Relaxed structures from a DFT study of Ta3B4 (Immm)

They can include metastable forms and reference structures, such as a clean host or a free molecule. Learned potentials proposed many of the starting structures, and made any amorphous part.

A crystal (4 B and 3 Ta atoms), relaxed in rev-vdW-DF2:
7
Lattice="-3.1337 0 0 0 3.2944 0 1.5669 -1.6472 -7.0113" pbc="T T T"
B 0 0 -6.112
B -1.567 0 -5.141
Ta 0 1.647 -4.412
Ta -1.567 0 -2.599
B 0 1.647 -1.87
B -1.567 1.647 -0.899
Ta 0 0 0
